Relaxed crystal structures

ZrPH (P4/nmm), relaxed in r2SCAN:
{"group": "P4/nmm", "origin": 2, "cell": {"a": 3.491, "c": 6.361}, "sites": [["Zr", "2c", 0.25, 0.25, 0.2052], ["P", "2c", 0.25, 0.25, 0.6344], ["H", "2a", 0.75, 0.25, 0]]}

Zr5H6S4 (I4/mmm), relaxed in r2SCAN:
{"group": "I4/mmm", "cell": {"a": 3.454, "c": 30.717}, "sites": [["Zr", "2a", 0, 0, 0], ["Zr", "4e", 0, 0, 0.42], ["Zr", "4e", 0, 0, 0.2069], ["S", "4e", 0, 0, 0.1123], ["S", "4e", 0, 0, 0.3259], ["H", "8g", 0, 0.5, 0.0384], ["H", "4d", 0, 0.5, 0.25]]}

Zr3Tl2B4 (R-3m), relaxed in r2SCAN:
{"group": "R-3m", "cell": {"a": 3.204, "c": 49.099}, "sites": [["Zr", "3a", 0, 0, 0], ["Zr", "6c", 0, 0, 0.0706], ["Tl", "6c", 0, 0, 0.1331], ["B", "6c", 0, 0, 0.3694], ["B", "6c", 0, 0, 0.2972]]}

Zr4C3H2 (R-3m), relaxed in r2SCAN:
{"group": "R-3m", "cell": {"a": 3.351, "c": 32.636}, "sites": [["C", "3a", 0, 0, 0], ["C", "6c", 0, 0, 0.4175], ["Zr", "6c", 0, 0, 0.2926], ["Zr", "6c", 0, 0, 0.1219], ["H", "6c", 0, 0, 0.1854]]}

Zr6C3Bi2H4 (R-3m), relaxed in r2SCAN:
{"group": "R-3m", "cell": {"a": 3.377, "c": 67.739}, "sites": [["C", "3a", 0, 0, 0], ["C", "6c", 0, 0, 0.0812], ["Zr", "6c", 0, 0, 0.3521], ["Zr", "6c", 0, 0, 0.2714], ["Zr", "6c", 0, 0, 0.4326], ["H", "6c", 0, 0, 0.3022], ["H", "6c", 0, 0, 0.3831], ["Bi", "6c", 0, 0, 0.1967]]}

Zr6Pb2C3H4 (R-3m), relaxed in r2SCAN:
{"group": "R-3m", "cell": {"a": 3.367, "c": 65.239}, "sites": [["C", "3a", 0, 0, 0], ["C", "6c", 0, 0, 0.0844], ["Zr", "6c", 0, 0, 0.3529], ["Zr", "6c", 0, 0, 0.2688], ["Zr", "6c", 0, 0, 0.4367], ["H", "6c", 0, 0, 0.3009], ["H", "6c", 0, 0, 0.385], ["Pb", "6c", 0, 0, 0.1901]]}

Zr3Tl2B4 (P-6m2), relaxed in r2SCAN:
{"group": "P-6m2", "cell": {"a": 3.229, "c": 14.89}, "sites": [["Zr", "1a", 0, 0, 0], ["Zr", "2g", 0, 0, 0.2319], ["B", "2h", "1/3", "2/3", 0.1184], ["B", "2i", "2/3", "1/3", 0.1188], ["Tl", "2h", "1/3", "2/3", 0.4027]]}

Zr4TlB7 (P-6m2), relaxed in r2SCAN:
{"group": "P-6m2", "cell": {"a": 3.191, "c": 32.636}, "sites": [["Zr", "2g", 0, 0, 0.0543], ["Zr", "2g", 0, 0, 0.1624], ["Zr", "2g", 0, 0, 0.2711], ["Zr", "2g", 0, 0, 0.3773], ["B", "1c", "1/3", "2/3", 0], ["B", "1e", "2/3", "1/3", 0], ["B", "2h", "1/3", "2/3", 0.1083], ["B", "2i", "2/3", "1/3", 0.1084], ["B", "2h", "1/3", "2/3", 0.2168], ["B", "2i", "2/3", "1/3", 0.2168], ["B", "2h", "1/3", "2/3", 0.3253], ["B", "2i", "2/3", "1/3", 0.3254], ["Tl", "2h", "1/3", "2/3", 0.4557]]}

Sc2Zr3Pb2B8 (P-6m2), relaxed in PBEsol:
{"group": "P-6m2", "cell": {"a": 3.183, "c": 22.27}, "sites": [["Zr", "1a", 0, 0, 0], ["Zr", "2g", 0, 0, 0.1567], ["Sc", "2g", 0, 0, 0.3102], ["B", "2h", "1/3", "2/3", 0.0783], ["B", "2i", "2/3", "1/3", 0.0783], ["B", "2h", "1/3", "2/3", 0.2359], ["B", "2i", "2/3", "1/3", 0.2362], ["Pb", "2h", "1/3", "2/3", 0.4279]]}

Zr5In2C3H2 (P3m1), relaxed in PBEsol:
{"group": "P3m1", "cell": {"a": 3.329, "c": 18.314}, "sites": [["Zr", "1b", "1/3", "2/3", 0], ["C", "1a", 0, 0, 0.0659], ["Zr", "1c", "2/3", "1/3", 0.1367], ["H", "1b", "1/3", "2/3", 0.1827], ["H", "1c", "2/3", "1/3", 0.2492], ["Zr", "1b", "1/3", "2/3", 0.2968], ["C", "1a", 0, 0, 0.3633], ["Zr", "1c", "2/3", "1/3", 0.4373], ["C", "1b", "1/3", "2/3", 0.5148], ["Zr", "1a", 0, 0, 0.5776], ["In", "1c", "2/3", "1/3", 0.7125], ["In", "1c", "2/3", "1/3", 0.8656]]}

Zr5In2C3H2 (P3m1), relaxed in r2SCAN:
{"group": "P3m1", "cell": {"a": 3.361, "c": 18.444}, "sites": [["Zr", "1b", "1/3", "2/3", 0], ["C", "1a", 0, 0, 0.0657], ["Zr", "1c", "2/3", "1/3", 0.1367], ["H", "1b", "1/3", "2/3", 0.1822], ["H", "1c", "2/3", "1/3", 0.2492], ["Zr", "1b", "1/3", "2/3", 0.2965], ["C", "1a", 0, 0, 0.3629], ["Zr", "1c", "2/3", "1/3", 0.4371], ["C", "1b", "1/3", "2/3", 0.515], ["Zr", "1a", 0, 0, 0.5774], ["In", "1c", "2/3", "1/3", 0.7127], ["In", "1c", "2/3", "1/3", 0.8653]]}

Zr5In2B8 (P-6m2), relaxed in PBEsol:
{"group": "P-6m2", "cell": {"a": 3.177, "c": 21.686}, "sites": [["Zr", "1a", 0, 0, 0], ["Zr", "2g", 0, 0, 0.1612], ["Zr", "2g", 0, 0, 0.3195], ["B", "2h", "1/3", "2/3", 0.0806], ["B", "2i", "2/3", "1/3", 0.0806], ["B", "2h", "1/3", "2/3", 0.2419], ["B", "2i", "2/3", "1/3", 0.2422], ["In", "2h", "1/3", "2/3", 0.4351]]}

Zr7Pb3C4H4 (R-3m), relaxed in PBEsol:
{"group": "R-3m", "cell": {"a": 3.342, "c": 81.764}, "sites": [["Zr", "3a", 0, 0, 0], ["C", "6c", 0, 0, 0.3501], ["Zr", "6c", 0, 0, 0.3017], ["H", "6c", 0, 0, 0.0421], ["H", "6c", 0, 0, 0.2762], ["Zr", "6c", 0, 0, 0.0673], ["C", "6c", 0, 0, 0.4165], ["Zr", "6c", 0, 0, 0.2355], ["Pb", "6c", 0, 0, 0.1297], ["Pb", "3b", 0, 0, 0.5]]}

Zr7Pb3C4H4 (P-3m1), relaxed in PBEsol:
{"group": "P-3m1", "cell": {"a": 3.34, "c": 27.628}, "sites": [["Zr", "1a", 0, 0, 0], ["C", "2d", "1/3", "2/3", 0.0497], ["Zr", "2d", "1/3", "2/3", 0.9064], ["H", "2c", 0, 0, 0.1247], ["H", "2d", "1/3", "2/3", 0.8309], ["Zr", "2c", 0, 0, 0.1992], ["C", "2d", "1/3", "2/3", 0.2461], ["Zr", "2d", "1/3", "2/3", 0.7103], ["Pb", "2c", 0, 0, 0.3831], ["Pb", "1b", 0, 0, 0.5]]}

MgZr7C4Bi2H4 (R-3m), relaxed in r2SCAN:
{"group": "R-3m", "cell": {"a": 3.371, "c": 83.295}, "sites": [["Zr", "3a", 0, 0, 0], ["C", "6c", 0, 0, 0.35], ["Zr", "6c", 0, 0, 0.3021], ["H", "6c", 0, 0, 0.0416], ["H", "6c", 0, 0, 0.2768], ["Zr", "6c", 0, 0, 0.0665], ["C", "6c", 0, 0, 0.4155], ["Zr", "6c", 0, 0, 0.2365], ["Bi", "6c", 0, 0, 0.1273], ["Mg", "3b", 0, 0, 0.5]]}

Zr6In4C3H2 (P3m1), relaxed in r2SCAN:
{"group": "P3m1", "cell": {"a": 3.364, "c": 26.065}, "sites": [["Zr", "1b", "1/3", "2/3", 0], ["C", "1a", 0, 0, 0.0466], ["Zr", "1c", "2/3", "1/3", 0.0965], ["H", "1b", "1/3", "2/3", 0.129], ["H", "1c", "2/3", "1/3", 0.1768], ["Zr", "1b", "1/3", "2/3", 0.2095], ["C", "1a", 0, 0, 0.2593], ["Zr", "1c", "2/3", "1/3", 0.306], ["In", "1b", "1/3", "2/3", 0.4022], ["Zr", "1c", "2/3", "1/3", 0.4985], ["C", "1a", 0, 0, 0.5459], ["Zr", "1b", "1/3", "2/3", 0.5932], ["In", "1c", "2/3", "1/3", 0.6881], ["In", "1c", "2/3", "1/3", 0.7968], ["In", "1c", "2/3", "1/3", 0.9056]]}

Zr6In4C3H2 (R3m), relaxed in r2SCAN:
{"group": "R3m", "cell": {"a": 3.374, "c": 76.492}, "sites": [["Zr", "3a", 0, 0, 0], ["Zr", "3a", 0, 0, 0.0654], ["Zr", "3a", 0, 0, 0.1367], ["Zr", "3a", 0, 0, 0.6344], ["Zr", "3a", 0, 0, 0.7649], ["Zr", "3a", 0, 0, 0.8362], ["In", "3a", 0, 0, 0.2014], ["In", "3a", 0, 0, 0.6994], ["In", "3a", 0, 0, 0.8989], ["In", "3a", 0, 0, 0.936], ["C", "3a", 0, 0, 0.3172], ["C", "3a", 0, 0, 0.4147], ["C", "3a", 0, 0, 0.4869], ["H", "3a", 0, 0, 0.1094], ["H", "3a", 0, 0, 0.7924]]}

Zr6In4C3H2 (P-3m1), relaxed in r2SCAN:
{"group": "P-3m1", "cell": {"a": 3.366, "c": 26.009}, "sites": [["H", "2d", "1/3", "2/3", 0.976], ["Zr", "2d", "1/3", "2/3", 0.0565], ["C", "2c", 0, 0, 0.1065], ["Zr", "2d", "1/3", "2/3", 0.8469], ["In", "2d", "1/3", "2/3", 0.2488], ["In", "2d", "1/3", "2/3", 0.3568], ["Zr", "2d", "1/3", "2/3", 0.5473], ["C", "1b", 0, 0, 0.5]]}

Zr6In4C3H2 (P3m1), relaxed in r2SCAN:
{"group": "P3m1", "cell": {"a": 3.37, "c": 25.535}, "sites": [["Zr", "1b", "1/3", "2/3", 0], ["C", "1a", 0, 0, 0.0476], ["Zr", "1c", "2/3", "1/3", 0.0983], ["H", "1b", "1/3", "2/3", 0.1313], ["H", "1c", "2/3", "1/3", 0.1804], ["Zr", "1b", "1/3", "2/3", 0.2135], ["C", "1a", 0, 0, 0.2643], ["Zr", "1c", "2/3", "1/3", 0.3119], ["In", "1b", "1/3", "2/3", 0.4098], ["Zr", "1c", "2/3", "1/3", 0.5077], ["C", "1a", 0, 0, 0.5561], ["Zr", "1b", "1/3", "2/3", 0.6043], ["In", "1c", "2/3", "1/3", 0.7012], ["In", "1b", "1/3", "2/3", 0.8023], ["In", "1c", "2/3", "1/3", 0.9036]]}
